Relaxed structures: CaCdAsI

In CaCdAsI, a fraction x of the As atoms was replaced by Sb. Every composition used one cell of 8 atoms with 2 of these sites, and the atoms and the lattice relaxed.

CaCdAsI (Pmm2), relaxed in WC (GPAW):
{"group": "Pmm2", "cell": {"a": 4.581, "b": 4.88, "c": 6.652}, "sites": [["As", "1b", 0, 0.5, 0.7018], ["Ca", "1a", 0, 0, 0.4896], ["Cd", "1d", 0.5, 0.5, 0.8652], ["I", "1c", 0.5, 0, 0.1795]]}

CaCdAsI (Pmm2), relaxed in MS2 (VASP):
{"group": "Pmm2", "cell": {"a": 4.623, "b": 4.913, "c": 6.75}, "sites": [["As", "1d", 0.5, 0.5, 0.7017], ["Ca", "1c", 0.5, 0, 0.4909], ["Cd", "1b", 0, 0.5, 0.8605], ["I", "1a", 0, 0, 0.1832]]}

CaCdAsI (Pmm2), relaxed in PBE+D3(BJ) (CP2K):
{"group": "Pmm2", "cell": {"a": 4.622, "b": 4.895, "c": 6.669}, "sites": [["As", "1d", 0.5, 0.5, 0.6982], ["Ca", "1c", 0.5, 0, 0.4884], ["Cd", "1b", 0, 0.5, 0.8666], ["I", "1a", 0, 0, 0.1831]]}

Ca2Cd2SbAsI2 (Fmm2), relaxed in WC (GPAW):
{"group": "Fmm2", "cell": {"a": 9.458, "b": 10.154, "c": 13.106}, "sites": [["As", "4a", 0, 0, 0.8957], ["Ca", "8c", 0, 0.2352, 0.0096], ["Cd", "8d", 0.2425, 0, 0.8134], ["I", "8b", 0.25, 0.25, 0.1599], ["Sb", "4a", 0, 0, 0.4022]]}

Ca2Cd2SbAsI2 (Fmm2), relaxed in MS2 (VASP):
{"group": "Fmm2", "cell": {"a": 9.524, "b": 10.203, "c": 13.394}, "sites": [["As", "4a", 0, 0, 0.8959], ["Ca", "8c", 0, 0.2344, 0.0096], ["Cd", "8d", 0.2424, 0, 0.8155], ["I", "8b", 0.25, 0.25, 0.1583], ["Sb", "4a", 0, 0, 0.4011]]}

Ca2Cd2SbAsI2 (Fmm2), relaxed in PBE+D3(BJ) (CP2K):
{"group": "Fmm2", "cell": {"a": 9.568, "b": 10.269, "c": 12.998}, "sites": [["As", "4a", 0, 0, 0.8979], ["Ca", "8c", 0, 0.2353, 0.0096], ["Cd", "8d", 0.2423, 0, 0.8124], ["I", "8b", 0.25, 0.25, 0.1583], ["Sb", "4a", 0, 0, 0.4053]]}

CaCdSbI (Pmm2), relaxed in PBE (VASP):
{"group": "Pmm2", "cell": {"a": 4.975, "b": 5.366, "c": 6.737}, "sites": [["Ca", "1a", 0, 0, 0.4716], ["Cd", "1d", 0.5, 0.5, 0.872], ["I", "1c", 0.5, 0, 0.1944], ["Sb", "1b", 0, 0.5, 0.6982]]}

CaCdSbI (Pmm2), relaxed in WC (GPAW):
{"group": "Pmm2", "cell": {"a": 4.894, "b": 5.267, "c": 6.432}, "sites": [["Ca", "1a", 0, 0, 0.47], ["Cd", "1d", 0.5, 0.5, 0.8817], ["I", "1c", 0.5, 0, 0.1804], ["Sb", "1b", 0, 0.5, 0.7041]]}
